Relaxed structures from a DFT study of Ag on Mo's site at the 1/2⟨111⟩ 71° mixed dislocation in Mo (Im-3m)

They can include metastable forms and reference structures, such as a clean host or a free molecule. Learned potentials proposed many of the starting structures, and made any amorphous part.

The host alone in the dipole's cell (Mo609), relaxed in PBEsol:
609
Lattice="37.2058 0 -0.4518 1.2365 31.0146 0.4354 0 0 8.1315" pbc="T T T"
Mo 36.503 13.11 -0.17
Mo 32.738 15.192 -0.154
Mo 25.064 1.937 -0.149
Mo 32.926 1.933 -0.082
Mo 28.993 4.07 -0.117
Mo 36.82 4.25 -0.085
Mo 21.181 4.267 -0.144
Mo 25.129 6.333 -0.12
Mo 32.86 6.316 -0.111
Mo 17.371 6.608 -0.111
Mo 28.992 8.49 -0.117
Mo 36.647 8.634 -0.127
Mo 21.357 8.67 -0.1
Mo 32.788 10.741 -0.128
Mo 25.204 10.775 -0.101
Mo 28.991 12.929 -0.114
Mo 21.506 13.174 -0.055
Mo 25.257 15.262 -0.066
Mo 13.905 9.036 0.001
Mo 17.725 11.089 -0.047
Mo 14.124 13.567 0.037
Mo 17.855 15.637 0.019
Mo 21.602 17.72 0.012
Mo 25.364 19.785 -0.009
Mo 10.41 11.467 0.111
Mo 10.4 15.874 0.106
Mo 21.811 22.249 0.07
Mo 25.915 24.301 0.097
Mo 22.092 26.64 0.132
Mo 6.924 9.01 0.228
Mo 6.688 13.537 0.182
Mo 2.95 15.581 0.2
Mo 26.207 28.594 0.22
Mo 22.271 30.952 0.219
Mo 3.434 6.584 0.337
Mo 3.089 11.046 0.273
Mo 30.236 26.26 0.323
Mo 30.23 30.675 0.32
Mo 3.693 2.279 0.429
Mo 7.633 4.643 0.438
Mo 34.262 28.601 0.422
Mo 38.205 30.953 0.424
Mo 7.77 0.3 0.521
Mo 34.562 24.32 0.545
Mo 15.705 0.194 0.643
Mo 11.747 2.535 0.604
Mo 19.779 2.158 0.72
Mo 15.888 4.507 0.737
Mo 11.963 6.821 0.708
Mo 35.222 15.301 0.719
Mo 35.099 19.82 0.652
Mo 31.367 21.813 0.747
Mo 27.685 1.873 0.775
Mo 35.569 2.031 0.842
Mo 31.591 4.093 0.797
Mo 23.794 4.17 0.767
Mo 27.705 6.286 0.785
Mo 35.445 6.386 0.795
Mo 19.969 6.503 0.786
Mo 31.546 8.502 0.785
Mo 23.895 8.584 0.795
Mo 16.336 8.886 0.841
Mo 27.727 10.72 0.792
Mo 35.309 10.815 0.764
Mo 20.198 10.967 0.831
Mo 31.504 12.939 0.774
Mo 23.987 13.062 0.827
Mo 27.742 15.172 0.808
Mo 31.481 17.376 0.753
Mo 27.793 19.628 0.837
Mo 16.581 13.432 0.902
Mo 20.32 15.509 0.894
Mo 24.059 17.586 0.887
Mo 24.305 22.133 0.947
Mo 5.072 28.987 0.946
Mo 9.275 9.206 1.041
Mo 12.848 11.39 0.951
Mo 9.16 13.642 1.036
Mo 12.899 15.846 0.981
Mo 16.654 17.956 0.962
Mo 9.136 18.08 1.014
Mo 20.443 20.052 0.957
Mo 5.331 20.204 1.024
Mo 12.914 20.298 0.997
Mo 1.457 22.284 1.022
Mo 16.745 22.435 0.994
Mo 9.095 22.516 1.004
Mo 20.672 24.515 1.002
Mo 5.196 24.632 0.994
Mo 12.936 24.732 1.004
Mo 1.182 26.657 0.961
Mo 16.847 26.849 1.021
Mo 9.049 26.926 0.991
Mo 12.956 29.145 1.013
Mo 5.542 11.198 1.137
Mo 5.419 15.718 1.07
Mo 1.664 17.776 1.082
Mo 28.678 24.197 1.08
Mo 24.753 26.512 1.051
Mo 20.862 28.861 1.069
Mo 24.936 30.825 1.146
Mo 6.079 6.699 1.244
Mo 1.978 8.735 1.219
Mo 1.771 13.242 1.159
Mo 28.894 28.483 1.184
Mo 2.253 4.361 1.279
Mo 32.871 30.719 1.268
Mo 2.436 0.066 1.365
Mo 6.379 2.417 1.367
Mo 33.007 26.376 1.351
Mo 36.948 28.74 1.36
Mo 10.411 0.344 1.469
Mo 10.405 4.759 1.465
Mo 37.552 19.973 1.516
Mo 37.207 24.435 1.452
Mo 18.37 0.067 1.57
Mo 22.428 2.039 1.639
Mo 14.434 2.425 1.569
Mo 37.691 15.437 1.589
Mo 33.953 17.482 1.607
Mo 33.717 22.008 1.56
Mo 30.301 1.872 1.703
Mo 26.396 4.1 1.68
Mo 34.199 4.157 1.713
Mo 18.549 4.379 1.656
Mo 30.28 6.28 1.692
Mo 22.552 6.41 1.687
Mo 14.726 6.717 1.691
Mo 26.441 8.519 1.694
Mo 34.099 8.553 1.686
Mo 18.83 8.77 1.718
Mo 30.257 10.707 1.687
Mo 22.693 10.862 1.719
Mo 26.483 12.975 1.71
Mo 34.011 13.005 1.66
Mo 30.241 15.144 1.683
Mo 30.231 19.551 1.677
Mo 15.277 11.234 1.798
Mo 19.039 13.299 1.776
Mo 22.786 15.382 1.77
Mo 26.517 17.452 1.751
Mo 19.135 17.845 1.843
Mo 22.916 19.93 1.836
Mo 26.736 21.982 1.787
Mo 11.562 9.219 1.891
Mo 11.65 13.653 1.893
Mo 7.902 15.826 1.943
Mo 15.384 15.756 1.855
Mo 11.649 18.09 1.903
Mo 15.437 20.243 1.889
Mo 7.853 20.277 1.916
Mo 19.284 22.349 1.888
Mo 3.994 22.384 1.916
Mo 11.649 22.529 1.905
Mo 23.269 24.411 1.899
Mo 7.781 24.702 1.9
Mo 15.511 24.686 1.909
Mo 3.821 26.768 1.874
Mo 19.46 26.752 1.932
Mo 11.648 26.948 1.906
Mo 7.715 29.086 1.871
Mo 15.577 29.082 1.937
Mo 7.973 11.368 1.982
Mo 4.231 13.387 2.03
Mo 4.138 17.908 1.959
Mo 27.464 26.365 2.005
Mo 23.527 28.73 1.992
Mo 0.83 6.478 2.149
Mo 4.482 8.855 2.097
Mo 0.609 10.919 2.105
Mo 27.591 30.717 2.083
Mo 1.02 2.149 2.216
Mo 4.919 4.491 2.198
Mo 8.833 6.815 2.218
Mo 31.571 28.487 2.168
Mo 35.532 30.826 2.206
Mo 5.109 0.192 2.293
Mo 9.07 2.532 2.331
Mo 31.807 24.203 2.281
Mo 35.722 26.528 2.301
Mo 13.05 0.301 2.416
Mo 36.159 22.163 2.402
Mo 17.114 2.288 2.507
Mo 13.177 4.653 2.494
Mo 36.503 13.11 2.54
Mo 36.41 17.631 2.469
Mo 32.668 19.65 2.517
Mo 25.064 1.937 2.562
Mo 32.926 1.933 2.628
Mo 28.993 4.07 2.594
Mo 36.82 4.25 2.626
Mo 21.181 4.267 2.567
Mo 25.129 6.333 2.59
Mo 32.86 6.316 2.599
Mo 17.371 6.608 2.6
Mo 28.992 8.49 2.594
Mo 36.647 8.634 2.584
Mo 21.357 8.67 2.611
Mo 32.788 10.741 2.583
Mo 25.204 10.775 2.61
Mo 28.991 12.929 2.596
Mo 32.738 15.192 2.557
Mo 25.257 15.262 2.644
Mo 28.991 17.365 2.607
Mo 29.079 21.799 2.608
Mo 13.905 9.036 2.712
Mo 17.725 11.089 2.663
Mo 21.506 13.174 2.656
Mo 14.124 13.567 2.748
Mo 17.855 15.637 2.729
Mo 21.602 17.72 2.723
Mo 25.364 19.785 2.701
Mo 2.415 28.869 2.735
Mo 10.41 11.467 2.822
Mo 10.4 15.874 2.817
Mo 6.629 18.014 2.84
Mo 14.158 18.044 2.789
Mo 2.826 20.1 2.846
Mo 17.948 20.157 2.78
Mo 10.383 20.311 2.812
Mo 21.81 22.249 2.781
Mo 6.541 22.465 2.813
Mo 14.199 22.499 2.806
Mo 25.915 24.301 2.808
Mo 2.605 24.541 2.802
Mo 18.088 24.609 2.812
Mo 10.361 24.738 2.808
Mo 22.092 26.64 2.843
Mo 6.442 26.862 2.787
Mo 14.245 26.919 2.819
Mo 10.339 29.146 2.796
Mo 6.924 9.01 2.939
Mo 6.688 13.537 2.893
Mo 2.95 15.581 2.911
Mo 26.207 28.594 2.93
Mo 18.213 28.98 2.86
Mo 22.271 30.952 2.929
Mo 3.434 6.584 3.047
Mo 3.089 11.046 2.983
Mo 30.236 26.26 3.034
Mo 30.23 30.675 3.03
Mo 3.693 2.279 3.139
Mo 7.634 4.643 3.148
Mo 34.261 28.601 3.132
Mo 38.205 30.953 3.134
Mo 7.77 0.3 3.232
Mo 11.747 2.535 3.315
Mo 34.562 24.32 3.255
Mo 15.705 0.194 3.353
Mo 19.779 2.158 3.43
Mo 15.888 4.507 3.448
Mo 11.963 6.821 3.419
Mo 35.222 15.301 3.429
Mo 35.099 19.82 3.362
Mo 27.685 1.873 3.486
Mo 31.591 4.093 3.508
Mo 23.794 4.17 3.478
Mo 27.705 6.286 3.496
Mo 35.445 6.386 3.505
Mo 19.969 6.503 3.497
Mo 31.546 8.502 3.495
Mo 23.895 8.584 3.505
Mo 27.727 10.72 3.502
Mo 35.309 10.815 3.475
Mo 20.198 10.967 3.542
Mo 31.504 12.939 3.485
Mo 23.987 13.062 3.538
Mo 27.742 15.172 3.519
Mo 31.481 17.376 3.463
Mo 27.793 19.628 3.548
Mo 31.367 21.813 3.458
Mo 35.569 2.031 3.553
Mo 16.336 8.886 3.552
Mo 16.582 13.432 3.612
Mo 20.32 15.509 3.605
Mo 24.059 17.586 3.598
Mo 12.848 11.39 3.662
Mo 9.16 13.642 3.746
Mo 12.899 15.846 3.691
Mo 16.654 17.956 3.672
Mo 9.136 18.08 3.725
Mo 20.443 20.052 3.668
Mo 5.331 20.204 3.735
Mo 12.914 20.298 3.707
Mo 24.305 22.133 3.658
Mo 1.457 22.284 3.732
Mo 16.745 22.435 3.704
Mo 9.095 22.516 3.715
Mo 20.672 24.515 3.713
Mo 5.196 24.632 3.705
Mo 12.936 24.732 3.714
Mo 1.182 26.657 3.672
Mo 16.847 26.849 3.732
Mo 9.049 26.926 3.702
Mo 5.072 28.987 3.657
Mo 12.956 29.145 3.724
Mo 9.274 9.205 3.752
Mo 5.542 11.198 3.848
Mo 5.419 15.718 3.781
Mo 1.664 17.776 3.793
Mo 28.678 24.197 3.791
Mo 24.753 26.512 3.762
Mo 20.862 28.861 3.779
Mo 1.978 8.735 3.929
Mo 1.771 13.242 3.869
Mo 28.894 28.483 3.895
Mo 24.936 30.825 3.856
Mo 2.253 4.361 3.99
Mo 6.079 6.699 3.954
Mo 32.871 30.719 3.978
Mo 2.436 0.066 4.075
Mo 6.379 2.417 4.078
Mo 33.007 26.376 4.061
Mo 36.948 28.74 4.071
Mo 10.411 0.344 4.179
Mo 10.405 4.759 4.176
Mo 37.552 19.973 4.227
Mo 37.207 24.435 4.163
Mo 18.37 0.067 4.28
Mo 22.428 2.039 4.35
Mo 14.434 2.425 4.279
Mo 37.691 15.437 4.299
Mo 33.953 17.482 4.317
Mo 33.717 22.008 4.271
Mo 30.301 1.872 4.413
Mo 26.396 4.1 4.39
Mo 34.199 4.157 4.423
Mo 18.549 4.379 4.367
Mo 30.28 6.28 4.402
Mo 22.552 6.41 4.398
Mo 14.726 6.717 4.402
Mo 26.441 8.519 4.404
Mo 34.099 8.553 4.396
Mo 18.83 8.77 4.429
Mo 30.257 10.707 4.397
Mo 22.693 10.862 4.43
Mo 26.483 12.975 4.42
Mo 34.011 13.005 4.37
Mo 30.241 15.144 4.393
Mo 30.231 19.551 4.388
Mo 15.277 11.234 4.509
Mo 19.039 13.299 4.487
Mo 22.786 15.382 4.481
Mo 26.517 17.452 4.462
Mo 22.916 19.93 4.546
Mo 26.736 21.982 4.498
Mo 11.562 9.219 4.601
Mo 11.65 13.653 4.603
Mo 15.384 15.757 4.566
Mo 19.135 17.845 4.554
Mo 11.649 18.09 4.614
Mo 15.437 20.243 4.6
Mo 7.853 20.277 4.627
Mo 19.284 22.349 4.599
Mo 3.993 22.384 4.626
Mo 11.649 22.529 4.616
Mo 23.269 24.411 4.61
Mo 7.781 24.702 4.611
Mo 15.511 24.686 4.619
Mo 3.821 26.768 4.584
Mo 19.46 26.752 4.643
Mo 11.648 26.948 4.616
Mo 7.715 29.086 4.582
Mo 15.577 29.082 4.648
Mo 7.973 11.368 4.693
Mo 4.231 13.387 4.741
Mo 7.902 15.826 4.653
Mo 4.138 17.908 4.67
Mo 27.464 26.365 4.715
Mo 23.527 28.73 4.702
Mo 4.482 8.855 4.808
Mo 0.609 10.919 4.816
Mo 27.591 30.717 4.794
Mo 1.02 2.149 4.926
Mo 4.919 4.491 4.909
Mo 0.83 6.478 4.859
Mo 8.834 6.815 4.928
Mo 31.571 28.487 4.879
Mo 35.532 30.826 4.917
Mo 5.109 0.192 5.004
Mo 9.07 2.532 5.041
Mo 31.807 24.203 4.992
Mo 35.722 26.528 5.012
Mo 13.05 0.301 5.126
Mo 36.159 22.163 5.113
Mo 17.114 2.288 5.218
Mo 13.177 4.653 5.205
Mo 36.41 17.631 5.18
Mo 32.668 19.65 5.228
Mo 25.064 1.937 5.272
Mo 32.926 1.933 5.339
Mo 28.993 4.07 5.304
Mo 36.82 4.25 5.336
Mo 21.181 4.267 5.277
Mo 25.129 6.333 5.301
Mo 32.86 6.316 5.31
Mo 17.371 6.608 5.31
Mo 28.992 8.49 5.304
Mo 36.647 8.634 5.294
Mo 21.357 8.67 5.321
Mo 32.788 10.741 5.293
Mo 25.204 10.775 5.32
Mo 28.991 12.929 5.307
Mo 36.503 13.11 5.251
Mo 32.739 15.192 5.267
Mo 28.991 17.365 5.317
Mo 29.079 21.799 5.319
Mo 13.905 9.036 5.422
Mo 17.725 11.089 5.374
Mo 21.506 13.174 5.366
Mo 25.257 15.262 5.355
Mo 17.855 15.637 5.44
Mo 21.602 17.72 5.433
Mo 25.364 19.785 5.412
Mo 2.415 28.869 5.446
Mo 10.41 11.467 5.532
Mo 14.124 13.567 5.458
Mo 10.4 15.874 5.527
Mo 14.158 18.043 5.5
Mo 17.948 20.157 5.49
Mo 10.383 20.311 5.523
Mo 21.81 22.249 5.491
Mo 6.541 22.465 5.524
Mo 14.199 22.499 5.516
Mo 25.915 24.301 5.518
Mo 2.605 24.541 5.512
Mo 18.088 24.609 5.522
Mo 10.361 24.738 5.518
Mo 6.442 26.862 5.497
Mo 14.245 26.919 5.53
Mo 10.339 29.146 5.507
Mo 6.924 9.01 5.649
Mo 6.688 13.537 5.603
Mo 2.95 15.581 5.621
Mo 6.629 18.014 5.55
Mo 2.826 20.1 5.556
Mo 22.092 26.64 5.553
Mo 26.207 28.594 5.641
Mo 18.213 28.98 5.57
Mo 22.271 30.952 5.64
Mo 3.089 11.046 5.694
Mo 30.236 26.26 5.744
Mo 30.23 30.675 5.741
Mo 3.693 2.279 5.85
Mo 3.434 6.584 5.758
Mo 34.261 28.601 5.843
Mo 38.205 30.953 5.845
Mo 7.77 0.3 5.942
Mo 7.634 4.642 5.859
Mo 11.747 2.535 6.025
Mo 34.562 24.32 5.966
Mo 15.705 0.194 6.064
Mo 19.779 2.158 6.141
Mo 11.963 6.821 6.129
Mo 35.222 15.301 6.14
Mo 35.099 19.82 6.073
Mo 27.685 1.873 6.196
Mo 31.591 4.093 6.218
Mo 23.794 4.17 6.188
Mo 15.888 4.507 6.158
Mo 27.705 6.286 6.206
Mo 35.445 6.386 6.216
Mo 19.969 6.503 6.207
Mo 31.546 8.502 6.206
Mo 23.895 8.584 6.216
Mo 27.727 10.72 6.213
Mo 35.309 10.815 6.186
Mo 31.504 12.939 6.195
Mo 23.987 13.062 6.248
Mo 27.742 15.172 6.229
Mo 31.481 17.376 6.174
Mo 31.367 21.813 6.168
Mo 35.569 2.031 6.263
Mo 16.336 8.886 6.262
Mo 20.198 10.967 6.252
Mo 16.582 13.432 6.323
Mo 20.32 15.509 6.315
Mo 24.059 17.586 6.308
Mo 27.793 19.628 6.258
Mo 12.848 11.39 6.372
Mo 12.899 15.846 6.402
Mo 16.654 17.956 6.383
Mo 9.136 18.08 6.436
Mo 20.443 20.052 6.379
Mo 5.331 20.204 6.445
Mo 12.914 20.298 6.418
Mo 24.305 22.133 6.368
Mo 1.457 22.284 6.443
Mo 16.745 22.435 6.415
Mo 9.095 22.516 6.425
Mo 20.672 24.515 6.423
Mo 5.196 24.632 6.415
Mo 12.936 24.732 6.425
Mo 1.182 26.657 6.382
Mo 16.847 26.849 6.442
Mo 9.049 26.926 6.412
Mo 5.072 28.987 6.367
Mo 12.956 29.145 6.434
Mo 9.274 9.206 6.463
Mo 9.16 13.642 6.457
Mo 5.419 15.718 6.491
Mo 1.664 17.776 6.503
Mo 28.678 24.197 6.501
Mo 24.753 26.512 6.472
Mo 20.862 28.861 6.49
Mo 1.978 8.735 6.64
Mo 5.542 11.198 6.558
Mo 1.771 13.242 6.58
Mo 28.894 28.483 6.605
Mo 24.936 30.825 6.567
Mo 2.253 4.361 6.7
Mo 6.079 6.699 6.665
Mo 32.871 30.719 6.689
Mo 2.436 0.066 6.786
Mo 6.379 2.417 6.788
Mo 33.007 26.376 6.772
Mo 36.948 28.74 6.781
Mo 10.411 0.344 6.89
Mo 10.405 4.758 6.886
Mo 37.552 19.973 6.937
Mo 37.207 24.435 6.873
Mo 18.37 0.067 6.991
Mo 14.434 2.425 6.99
Mo 37.691 15.437 7.01
Mo 33.953 17.482 7.028
Mo 33.717 22.008 6.981
Mo 30.301 1.872 7.124
Mo 22.428 2.039 7.06
Mo 26.396 4.1 7.101
Mo 34.199 4.157 7.134
Mo 18.549 4.379 7.077
Mo 30.28 6.28 7.113
Mo 22.552 6.41 7.108
Mo 14.726 6.717 7.112
Mo 26.441 8.519 7.115
Mo 34.099 8.553 7.107
Mo 18.83 8.77 7.14
Mo 30.257 10.707 7.108
Mo 22.693 10.862 7.14
Mo 26.483 12.975 7.131
Mo 34.011 13.005 7.081
Mo 30.241 15.144 7.104
Mo 30.231 19.551 7.098
Mo 15.277 11.234 7.219
Mo 19.039 13.299 7.197
Mo 22.786 15.382 7.191
Mo 26.517 17.452 7.172
Mo 26.736 21.982 7.208
Mo 11.562 9.219 7.312
Mo 11.65 13.653 7.314
Mo 15.384 15.757 7.276
Mo 19.135 17.845 7.264
Mo 11.649 18.09 7.324
Mo 22.916 19.93 7.257
Mo 15.437 20.243 7.31
Mo 7.853 20.277 7.338
Mo 19.284 22.349 7.31
Mo 3.994 22.384 7.337
Mo 11.649 22.529 7.326
Mo 23.269 24.411 7.32
Mo 7.781 24.702 7.321
Mo 15.511 24.686 7.33
Mo 3.821 26.768 7.295
Mo 11.648 26.948 7.327
Mo 7.715 29.086 7.292
Mo 7.973 11.368 7.403
Mo 7.902 15.826 7.364
Mo 4.138 17.908 7.38
Mo 27.464 26.365 7.426
Mo 19.46 26.752 7.353
Mo 23.527 28.73 7.413
Mo 15.577 29.082 7.358
Mo 4.482 8.855 7.518
Mo 0.609 10.919 7.526
Mo 4.231 13.387 7.451
Mo 27.591 30.717 7.504
Mo 1.02 2.149 7.637
Mo 4.919 4.491 7.619
Mo 0.83 6.478 7.57
Mo 8.834 6.815 7.639
Mo 31.571 28.487 7.589
Mo 35.532 30.826 7.627
Mo 5.109 0.192 7.714
Mo 31.807 24.203 7.702
Mo 35.722 26.528 7.722
Mo 13.05 0.301 7.837
Mo 9.07 2.532 7.752
Mo 36.159 22.163 7.823
Mo 17.114 2.288 7.928
Mo 13.177 4.653 7.916
Mo 36.41 17.631 7.89
Mo 32.668 19.65 7.938
Mo 28.991 17.365 8.028
Mo 29.079 21.799 8.029
Mo 14.158 18.044 8.211
Mo 17.948 20.157 8.201
Mo 10.383 20.311 8.233
Mo 6.541 22.465 8.235
Mo 14.199 22.499 8.227
Mo 2.605 24.541 8.223
Mo 18.088 24.609 8.233
Mo 10.361 24.738 8.229
Mo 6.442 26.862 8.208
Mo 14.245 26.919 8.24
Mo 2.415 28.869 8.156
Mo 10.339 29.146 8.218
Mo 6.629 18.014 8.261
Mo 2.826 20.1 8.267
Mo 18.213 28.98 8.281
